Relaxed point defects in Sc3HfN4 (Cmmm)

Each is one defect in a periodic cell, named by the atoms that it adds and removes. Nearby atoms may have rearranged, and its site needn't be the most stable one. Unless it was free, the lattice is the bulk crystal's, which may come from another functional.

One interstitial Cu atom (CuHf8N32Sc24), relaxed in r2SCAN with the lattice free:
65
Lattice="-6.4128 0 -6.4083 6.4128 0 -6.4083 0 -9.0453 6.4083" pbc="T T T"
N -0.007 -2.29 -9.615
Sc -0.032 -0.036 -9.631
N -1.537 -4.51 -8.013
N 1.571 -4.526 -8.013
Sc -1.597 -2.267 -8.013
Sc 1.608 -2.258 -8.013
N -4.763 -0.015 -8.013
N -1.645 -0.015 -8.013
N 1.61 -0.03 -8.013
N 0.038 -6.775 -6.402
Hf 0.011 -4.516 -6.416
N -0.007 -2.29 -6.412
N -3.204 -2.218 -6.382
N 3.209 -2.228 -6.427
Sc -6.376 -0.036 -6.396
Hf -3.204 -0.006 -6.412
Sc -0.032 -0.036 -6.396
Hf 3.209 0 -6.408
Sc -3.204 -4.345 -6.152
Sc -1.606 -6.792 -4.807
Sc 1.611 -6.792 -4.812
N -4.844 -4.507 -4.779
N -1.563 -4.507 -4.779
N 1.568 -4.507 -4.84
Sc -4.823 -2.233 -4.773
Sc -1.584 -2.233 -4.773
Sc 1.59 -2.233 -4.846
Sc 4.828 -2.233 -4.846
N -4.779 -0.001 -4.799
N -1.629 -0.001 -4.799
N 1.634 -0.001 -4.819
N 4.784 -0.001 -4.819
Sc 3.209 -4.345 -3.466
N -3.204 -6.808 -3.21
N -0.033 -6.775 -3.217
N 3.209 -6.841 -3.232
Hf -6.402 -4.516 -3.203
Sc -3.204 -4.512 -3.159
Hf -0.006 -4.516 -3.203
N 0.012 -2.29 -3.206
N -3.204 -2.228 -3.191
N 3.209 -2.218 -3.236
Hf -3.204 0 -3.211
Sc 0.037 -0.036 -3.223
Hf 3.209 -0.006 -3.207
Sc 1.356 -6.952 -1.605
Sc 5.062 -6.952 -1.605
Sc -4.76 -6.795 -1.605
Sc -1.647 -6.795 -1.605
Cu 3.209 -5.639 -1.605
N -1.566 -4.526 -1.605
N 1.542 -4.51 -1.605
Sc -1.602 -2.258 -1.605
Sc 1.602 -2.267 -1.605
N -1.605 -0.03 -1.605
Sc -3.204 -4.512 -0.052
N -3.204 -6.808 -0.001
N -0.033 -6.775 0.007
N 3.209 -6.841 0.021
Hf -0.006 -4.516 -0.008
N 0.012 -2.29 -0.004
Sc -1.606 -6.792 1.596
Sc 1.611 -6.792 1.602
N -1.563 -4.507 1.568
N 0.038 -6.775 3.191
